Relaxed structures: Fm-3m CoSi2(110) on P4/mbm Nb3B2(110)

3 cells of CoSi2(110) on 2 of Nb3B2(110), with [1-1-2] along [001]; the film is strained by +1.2% and −4.7% in the plane and +1.4% along its normal. The learned potential PET-MAD placed the film on the substrate, for up to three pairs of terminations. DFT then relaxed up to 6 Å on each side of the interface, with the rest of the substrate held and the rest of the film rigid, and the same atoms of each slab alone.

The interface (24 B, 21 Co, 36 Nb and 42 Si atoms), relaxed in r2SCAN+rVV10:
123
Lattice="6.578 0 0 0 8.761 0 0 0 38.4" pbc="T T F"
B 0.003 2.192 6.556
B 3.292 2.192 6.556
Nb 1.648 0.683 7.181
Nb 4.937 0.683 7.181
Nb 1.646 3.697 7.181
Nb 4.935 3.697 7.181
B 0.001 5.697 7.397
B 3.29 5.697 7.397
B 0.001 7.45 7.398
B 3.29 7.45 7.398
B 0 2.19 8.255
B 3.289 2.19 8.255
Nb 1.646 6.57 8.781
Nb 4.935 6.57 8.781
Nb 0.001 0.019 9.399
Nb 3.29 0.019 9.399
Nb 0.001 4.362 9.399
Nb 3.29 4.362 9.399
Nb 1.645 2.191 10.039
Nb 4.934 2.191 10.039
B 0 6.571 10.699
B 3.289 6.571 10.699
B 0 1.265 11.609
B 3.289 1.265 11.609
B 0 3.115 11.609
B 3.289 3.115 11.609
Nb 1.645 5.006 11.609
Nb 4.934 5.006 11.609
Nb 1.645 8.136 11.609
Nb 4.934 8.136 11.609
B 0 6.571 12.534
B 3.289 6.571 12.534
Nb 1.645 2.19 13.174
Nb 4.934 2.19 13.174
Nb 3.292 4.386 13.806
Nb 6.577 4.385 13.802
Nb 3.29 8.757 13.802
Nb 6.575 8.755 13.806
Nb 1.645 6.57 14.409
Nb 4.934 6.57 14.41
B 0 2.193 15.065
B 3.289 2.186 15.065
Nb 1.627 0.625 15.979
Nb 4.931 0.618 15.992
Nb 1.662 3.754 15.98
Nb 4.936 3.761 15.992
B 3.307 5.628 16.018
B 6.568 5.635 15.997
B 3.3 7.505 15.997
B 6.56 7.512 16.017
B 0.025 2.187 16.902
B 3.265 2.192 16.902
Nb 1.645 6.57 17.415
Nb 4.934 6.57 17.502
Nb 0.099 4.428 18.239
Nb 3.19 8.711 18.24
Nb 3.3 4.439 18.357
Nb 6.567 8.699 18.357
Nb 4.934 2.189 18.548
Nb 1.644 2.189 18.704
Co 1.645 6.569 20.065
Si 5.985 5.974 20.281
Si 3.882 7.164 20.281
Si 1.669 0.035 20.54
Si 1.619 4.341 20.54
Co 3.879 0.739 20.568
Co 5.987 3.638 20.567
Si 6.111 1.383 20.68
Si 3.755 2.993 20.681
Co 4.934 6.568 22.236
Si 2.717 5.931 22.252
Si 0.573 7.206 22.255
Si 4.95 0.031 22.456
Co 0.612 0.682 22.474
Si 2.773 1.416 22.465
Si 0.515 2.958 22.464
Co 2.676 3.694 22.475
Si 4.916 4.342 22.457
Si 6.015 5.905 24.246
Co 1.645 6.565 24.214
Si 3.852 7.228 24.248
Co 3.863 0.713 24.339
Si 6.046 1.412 24.327
Si 3.82 2.958 24.325
Co 6.003 3.659 24.339
Si 1.674 0.03 24.356
Si 1.614 4.34 24.359
Si 4.932 0.042 26.21
Co 0.548 0.723 26.21
Si 2.741 1.403 26.21
Si 0.547 2.963 26.21
Co 2.741 3.644 26.21
Si 4.934 4.323 26.21
Si 2.739 5.883 26.21
Co 4.933 6.564 26.21
Si 0.548 7.244 26.21
Si 1.65 0.044 28.084
Co 3.835 0.723 28.129
Si 6.023 1.403 28.081
Si 3.843 2.964 28.084
Co 6.028 3.643 28.129
Si 1.638 4.323 28.081
Si 6.035 5.884 28.084
Co 1.643 6.563 28.129
Si 3.831 7.243 28.081
Co 0.545 0.728 29.948
Co 2.737 3.648 29.948
Co 4.93 6.569 29.948
Si 4.923 0.051 30.032
Si 2.749 1.405 30.029
Si 0.538 2.971 30.032
Si 4.942 4.325 30.029
Si 2.731 5.892 30.032
Si 0.557 7.246 30.029
Si 1.635 0.058 31.853
Co 3.835 0.727 31.909
Si 6.034 1.397 31.853
Si 3.828 2.978 31.853
Co 6.028 3.647 31.909
Si 1.649 4.317 31.853
Si 6.02 5.899 31.853
Co 1.643 6.568 31.909
Si 3.842 7.237 31.853

The strained slab of Fm-3m CoSi2(110) alone (21 Co and 42 Si atoms), relaxed in r2SCAN+rVV10:
63
Lattice="6.578 0 0 0 8.761 0 0 0 25.6" pbc="T T F"
Si 1.807 0.062 7.099
Co 4.05 0.863 7.069
Si 6.303 1.267 7.055
Si 3.562 3.07 7.056
Co 5.815 3.474 7.069
Si 1.48 4.274 7.099
Si 5.98 5.792 7.122
Co 1.643 6.548 7.103
Si 3.883 7.306 7.122
Si 5.021 0.038 8.962
Si 2.837 1.404 8.961
Si 0.45 2.932 8.96
Si 4.844 4.298 8.962
Si 2.732 5.879 8.957
Si 0.555 7.218 8.957
Co 0.668 0.693 9.057
Co 2.618 3.643 9.057
Co 4.932 6.549 9.051
Si 1.704 0.018 10.93
Co 3.897 0.725 10.881
Si 6.084 1.375 10.889
Si 3.781 2.961 10.889
Co 5.968 3.61 10.881
Si 1.583 4.317 10.93
Si 6.03 5.858 10.906
Co 1.643 6.548 10.884
Si 3.834 7.238 10.906
Si 4.931 0.027 12.805
Co 0.547 0.708 12.805
Si 2.74 1.387 12.805
Si 0.546 2.947 12.805
Co 2.74 3.628 12.805
Si 4.933 4.307 12.805
Si 2.739 5.867 12.805
Co 4.933 6.548 12.805
Si 0.548 7.228 12.805
Si 1.649 0.028 14.679
Co 3.835 0.707 14.724
Si 6.023 1.387 14.676
Si 3.842 2.948 14.679
Co 6.027 3.627 14.724
Si 1.638 4.307 14.676
Si 6.035 5.869 14.679
Co 1.642 6.548 14.724
Si 3.83 7.227 14.676
Co 0.544 0.712 16.544
Co 2.737 3.632 16.544
Co 4.93 6.553 16.544
Si 4.923 0.035 16.627
Si 2.749 1.389 16.624
Si 0.537 2.956 16.627
Si 4.941 4.309 16.624
Si 2.73 5.876 16.627
Si 0.556 7.23 16.624
Si 1.635 0.042 18.448
Si 6.034 1.381 18.448
Si 3.827 2.962 18.448
Si 1.648 4.301 18.448
Si 6.02 5.883 18.448
Si 3.841 7.221 18.448
Co 3.835 0.711 18.504
Co 6.027 3.632 18.504
Co 1.642 6.552 18.504

The interface (24 B, 21 Co, 36 Nb and 42 Si atoms), relaxed in r2SCAN+rVV10:
123
Lattice="6.578 0 0 0 8.761 0 0 0 38.4" pbc="T T F"
Nb 1.647 2.193 6.732
Nb 4.936 2.193 6.732
Nb 0.001 0.032 7.082
Nb 3.289 0.032 7.082
Nb 0.001 4.358 7.085
Nb 3.29 4.358 7.085
Nb 1.644 6.572 7.895
Nb 4.933 6.572 7.895
B 0 2.191 8.452
B 3.289 2.191 8.452
B 3.288 5.633 9.325
B 6.577 5.633 9.325
B -0.001 7.509 9.325
B 3.288 7.509 9.325
Nb 1.646 0.63 9.375
Nb 4.935 0.63 9.375
Nb 1.646 3.753 9.377
Nb 4.935 3.753 9.377
B 0 2.19 10.295
B 3.289 2.19 10.295
Nb 1.644 6.572 10.919
Nb 4.933 6.572 10.919
Nb 0 4.384 11.541
Nb 3.289 4.384 11.541
Nb 0 8.757 11.54
Nb 3.289 8.757 11.54
Nb 1.645 2.19 12.159
Nb 4.934 2.19 12.159
B 0 6.571 12.799
B 3.289 6.571 12.799
B 0 1.262 13.733
B 3.289 1.27 13.718
B -0.001 3.11 13.719
B 3.288 3.118 13.733
Nb 1.65 5.004 13.72
Nb 4.93 5.004 13.718
Nb 1.638 8.137 13.72
Nb 4.936 8.137 13.718
B 0.003 6.571 14.643
B 3.284 6.569 14.643
Nb 1.643 2.189 15.294
Nb 4.932 2.19 15.31
Nb 3.292 0.004 15.896
Nb 3.309 4.399 15.928
Nb 6.572 4.375 15.897
Nb 6.555 8.741 15.928
Nb 1.643 6.57 16.548
Nb 4.932 6.569 16.481
B 3.29 2.198 17.132
B 6.574 2.18 17.132
B 6.565 5.646 17.992
B 3.298 7.493 17.99
Nb 1.618 0.59 18.084
Nb 4.92 0.622 18.14
Nb 1.668 3.788 18.085
Nb 4.944 3.755 18.141
B 3.346 5.756 18.195
B 6.516 7.384 18.193
B 3.19 2.09 18.838
B 0.095 2.286 18.839
Si 5.979 5.704 20.048
Si 3.88 7.431 20.044
Co 3.736 5.121 20.196
Co 6.122 8.013 20.195
Co 1.641 2.186 20.298
Si 6.042 1.446 20.519
Si 3.818 2.927 20.52
Si 1.618 4.439 20.535
Si 1.662 8.693 20.533
Si 4.876 4.474 22.21
Co 0.448 5.137 22.199
Si 2.737 5.789 22.225
Si 0.543 7.342 22.223
Co 2.832 7.994 22.197
Si 4.982 8.659 22.21
Si 2.731 1.492 22.271
Co 4.93 2.186 22.275
Si 0.55 2.878 22.272
Co 1.64 2.184 24.144
Si 1.599 4.434 24.115
Co 3.793 5.1 24.141
Si 5.996 5.787 24.141
Si 3.862 7.343 24.14
Co 6.065 8.03 24.14
Si 1.681 8.696 24.115
Si 6.023 1.498 24.157
Si 3.835 2.871 24.157
Si 2.735 1.504 26.042
Co 4.929 2.185 26.042
Si 0.544 2.864 26.042
Si 4.928 4.424 26.042
Co 0.544 5.105 26.042
Si 2.737 5.784 26.042
Si 0.542 7.345 26.042
Co 2.736 8.025 26.042
Si 4.929 8.705 26.042
Si 6.031 1.505 27.916
Si 3.827 2.864 27.913
Si 1.646 4.425 27.916
Si 6.019 5.784 27.913
Si 3.838 7.346 27.916
Si 1.634 8.705 27.913
Co 1.638 2.184 27.961
Co 3.831 5.104 27.961
Co 6.024 8.025 27.961
Co 4.926 2.189 29.78
Co 0.541 5.11 29.78
Co 2.733 8.03 29.78
Si 2.727 1.512 29.863
Si 0.552 2.866 29.861
Si 4.919 4.433 29.863
Si 2.745 5.787 29.861
Si 0.534 7.353 29.863
Si 4.938 8.707 29.861
Si 6.016 1.519 31.685
Co 1.638 2.188 31.741
Si 3.837 2.858 31.685
Si 1.631 4.44 31.685
Co 3.831 5.109 31.741
Si 6.03 5.778 31.685
Si 3.823 7.36 31.685
Co 6.024 8.029 31.741
Si 1.645 8.699 31.685

The interface (24 B, 21 Co, 36 Nb and 42 Si atoms), relaxed in r2SCAN+rVV10:
123
Lattice="6.578 0 0 0 8.761 0 0 0 40.32" pbc="T T F"
Nb 0 4.365 7.196
Nb 3.289 4.365 7.196
Nb 1.644 6.494 7.829
Nb 4.933 6.494 7.829
B 0.001 2.279 8.509
B 3.29 2.279 8.509
Nb 1.647 0.73 9.174
Nb 4.936 0.73 9.174
Nb 1.647 3.777 9.324
Nb 4.936 3.777 9.324
B 3.288 5.634 9.259
B 6.577 5.634 9.259
B -0.001 7.468 9.254
B 3.288 7.468 9.254
B 0.001 2.168 10.241
B 3.29 2.168 10.241
Nb 1.645 6.563 10.822
Nb 4.934 6.563 10.822
Nb 0.001 0.004 11.387
Nb 3.29 0.004 11.387
Nb 0 4.384 11.466
Nb 3.289 4.384 11.466
Nb 1.644 2.178 12.071
Nb 4.933 2.178 12.071
B 0 6.571 12.695
B 3.289 6.571 12.695
B 0 1.265 13.62
B 3.289 1.265 13.62
B 0 3.115 13.62
B 3.289 3.115 13.62
Nb 1.645 5.006 13.62
Nb 4.934 5.006 13.62
Nb 1.645 8.136 13.62
Nb 4.934 8.136 13.62
B 0.003 6.592 14.546
B 3.288 6.592 14.548
Nb 1.64 2.182 15.163
Nb 4.93 2.183 15.161
Nb 0.003 4.398 15.792
Nb 3.285 4.403 15.783
Nb 0 0.007 15.86
Nb 3.286 8.76 15.851
Nb 4.937 6.588 16.424
Nb 1.647 6.598 16.457
B 3.276 2.172 16.934
B 6.568 2.163 17.008
Nb 1.602 3.802 17.914
Nb 4.927 3.796 17.935
B 0.023 7.494 17.998
B 3.291 7.506 18.003
Nb 1.643 0.71 18.14
Nb 4.927 0.693 18.064
B 0.024 5.67 18.058
B 3.289 5.686 18.052
B 3.291 2.253 18.639
B 6.554 2.317 18.751
Nb 4.98 6.648 19.444
Nb 1.672 6.671 19.562
Nb 3.199 4.128 19.998
Nb 6.452 4.186 20.231
Co 6.286 8.58 21.246
Si 1.886 0.42 21.294
Si 4.036 7.96 21.522
Si 6.535 2.054 21.759
Co 4.2 5.683 21.807
Si 6.387 6.417 21.756
Co 2.168 2.657 21.899
Si 1.934 5.028 21.941
Si 4.463 3.385 21.977
Si 5.244 0.513 23.283
Co 2.979 0.044 23.375
Si 0.837 8.048 23.443
Si 3.103 6.537 23.639
Si 0.984 3.518 23.715
Si 5.295 5.047 23.733
Co 0.865 5.808 23.695
Si 3.215 2.21 23.819
Co 5.446 2.677 23.828
Co 6.303 0.106 25.31
Si 4.141 8.13 25.45
Si 1.994 0.669 25.464
Co 4.199 5.897 25.549
Co 2.093 2.936 25.61
Si 4.268 3.644 25.589
Si 2.017 5.184 25.57
Si 6.4 6.608 25.56
Si 6.521 2.278 25.717
Co 3.13 0.064 27.454
Si 5.323 0.743 27.454
Si 3.129 2.303 27.454
Co 5.323 2.984 27.454
Si 0.938 3.663 27.454
Si 5.322 5.223 27.454
Co 0.938 5.904 27.454
Si 3.131 6.584 27.454
Si 0.936 8.144 27.454
Si 2.028 0.743 29.325
Si 6.425 2.304 29.328
Si 4.22 3.663 29.325
Si 2.04 5.225 29.328
Si 6.413 6.584 29.325
Si 4.232 8.145 29.328
Co 6.418 0.063 29.373
Co 2.032 2.983 29.373
Co 4.225 5.904 29.373
Co 3.127 0.068 31.193
Co 5.32 2.989 31.193
Co 0.934 5.909 31.193
Si 5.332 0.745 31.274
Si 3.12 2.312 31.276
Si 0.946 3.666 31.274
Si 5.313 5.232 31.276
Si 3.139 6.586 31.274
Si 0.928 8.152 31.276
Si 2.039 0.737 33.097
Si 6.41 2.319 33.097
Si 4.231 3.657 33.097
Si 2.025 5.239 33.097
Si 6.424 6.578 33.097
Si 4.217 8.159 33.097
Co 6.418 0.067 33.153
Co 2.032 2.988 33.153
Co 4.225 5.908 33.153
